Relaxed structures: Si0.5Ge0.5/Si0.90625Sn0.09375 on Si0.90625Sn0.09375(001)

Each layer is strained to the substrate's lattice, and an alloy is one quasirandom cell.

Bulk Si0.5Ge0.5, strained in its (001) plane (Si0.5Ge0.5), relaxed in r2SCAN+rVV10:
{"group": "P2", "cell": {"a": 7.828, "b": 11.063, "c": 7.828, "beta": 90.0}, "sites": [["Ge", "1b", 0, 0.4372, 0.5], ["Ge", "1b", 0, 0.9323, 0.5], ["Ge", "1d", 0.5, 0.4425, 0.5], ["Ge", "1d", 0.5, 0.9377, 0.5], ["Ge", "2e", 0.0039, 0.5644, 0.2461], ["Ge", "2e", 0.004, 0.0604, 0.7539], ["Ge", "2e", 0.2519, 0.3152, 0.9961], ["Ge", "2e", 0.2522, 0.3098, 0.5039], ["Ge", "2e", 0.2538, 0.1851, 0.2479], ["Ge", "2e", 0.2538, 0.6899, 0.7519], ["Si", "1a", 0, 0.4375, 0], ["Si", "1a", 0, 0.9328, 0], ["Si", "1c", 0.5, 0.4423, 0], ["Si", "1c", 0.5, 0.9376, 0], ["Si", "2e", 0.2518, 0.8149, 0.0036], ["Si", "2e", 0.2522, 0.8101, 0.4964], ["Si", "2e", 0.2539, 0.1852, 0.7523], ["Si", "2e", 0.2539, 0.6899, 0.2481], ["Si", "2e", 0.4964, 0.0606, 0.7538], ["Si", "2e", 0.4965, 0.5645, 0.2462]]}

A superlattice of the two layers (22 Ge, 71 Si and 3 Sn atoms), relaxed in r2SCAN:
96
Lattice="7.8277 0 0 0 7.8277 0 0 0 33.1841" pbc="T T T"
Si 3.924 3.914 0.646
Ge 3.92 0.006 0.651
Si 7.816 3.924 0.684
Ge 7.819 7.823 0.689
Si 1.968 3.943 2
Si 5.858 3.894 2.02
Si 5.857 0.025 2.071
Si 1.969 7.804 2.057
Ge 1.982 1.975 3.398
Si 5.843 1.974 3.403
Si 1.987 5.857 3.395
Ge 5.84 5.859 3.414
Si 3.94 1.988 4.794
Ge 7.796 1.989 4.804
Ge 0.035 5.841 4.803
Si 3.881 5.842 4.8
Ge 0.001 0.001 6.223
Ge 3.911 0.002 6.161
Si 0.001 3.915 6.217
Si 3.912 3.914 6.16
Ge 1.975 0.032 7.644
Ge 1.972 3.882 7.581
Ge 5.855 3.945 7.58
Ge 5.852 7.796 7.642
Si 1.988 1.976 9.033
Ge 5.841 1.975 9.034
Ge 1.987 5.852 9.032
Si 5.839 5.851 9.034
Ge 0.033 1.989 10.425
Si 3.884 1.988 10.423
Si 3.94 5.837 10.422
Ge 7.797 5.837 10.424
Si 3.911 3.913 11.797
Ge 0.002 7.826 11.848
Ge 3.912 7.826 11.789
Si 0.003 3.913 11.851
Si 5.854 0.027 13.204
Si 1.972 3.942 13.174
Si 5.856 3.882 13.159
Si 1.975 7.795 13.213
Si 5.839 1.967 14.548
Ge 5.841 5.856 14.542
Ge 1.989 1.962 14.557
Si 1.988 5.859 14.567
Ge 7.792 1.963 15.95
Si 3.948 1.963 15.954
Ge 0.018 5.858 15.956
Si 3.9 5.857 15.954
Si 7.812 -0.001 17.331
Si 3.922 3.91 17.314
Si 3.933 7.824 17.284
Si 7.822 3.906 17.36
Si 1.971 0.007 18.608
Si 1.971 3.899 18.669
Si 5.86 3.918 18.698
Si 5.859 7.815 18.688
Si 1.976 1.92 19.992
Si 5.855 1.95 20.04
Si 1.964 5.898 19.956
Si 5.864 5.867 20.064
Si 0.027 1.927 21.33
Si 0.055 5.886 21.347
Si 3.89 1.928 21.399
Si 3.858 5.886 21.365
Si 0.142 3.893 22.623
Si 0.031 0.006 22.727
Si 3.768 3.923 22.679
Si 3.889 7.802 22.781
Sn 5.893 3.994 24.055
Si 5.899 7.752 24.053
Si 1.934 0.017 24.16
Si 1.928 3.888 24.151
Si 1.844 5.87 25.46
Si 1.948 1.951 25.584
Si 6.004 5.998 25.563
Sn 5.861 1.847 25.697
Si 0.039 5.904 26.977
Sn 3.896 5.898 26.977
Si 0.14 1.945 27.093
Si 3.759 1.938 27.109
Si 0.027 3.941 28.364
Si 0.058 7.817 28.417
Si 3.86 0.091 28.53
Si 3.887 3.83 28.474
Si 5.895 3.894 29.738
Si 5.896 0.027 29.759
Si 1.931 3.931 29.794
Si 1.931 7.821 29.863
Si 5.904 1.97 31.133
Si 5.874 5.866 31.085
Si 1.923 1.98 31.154
Si 1.95 5.856 31.174
Si 3.916 1.989 32.451
Si 7.825 1.988 32.517
Si 3.935 5.846 32.465
Si 7.803 5.845 32.484
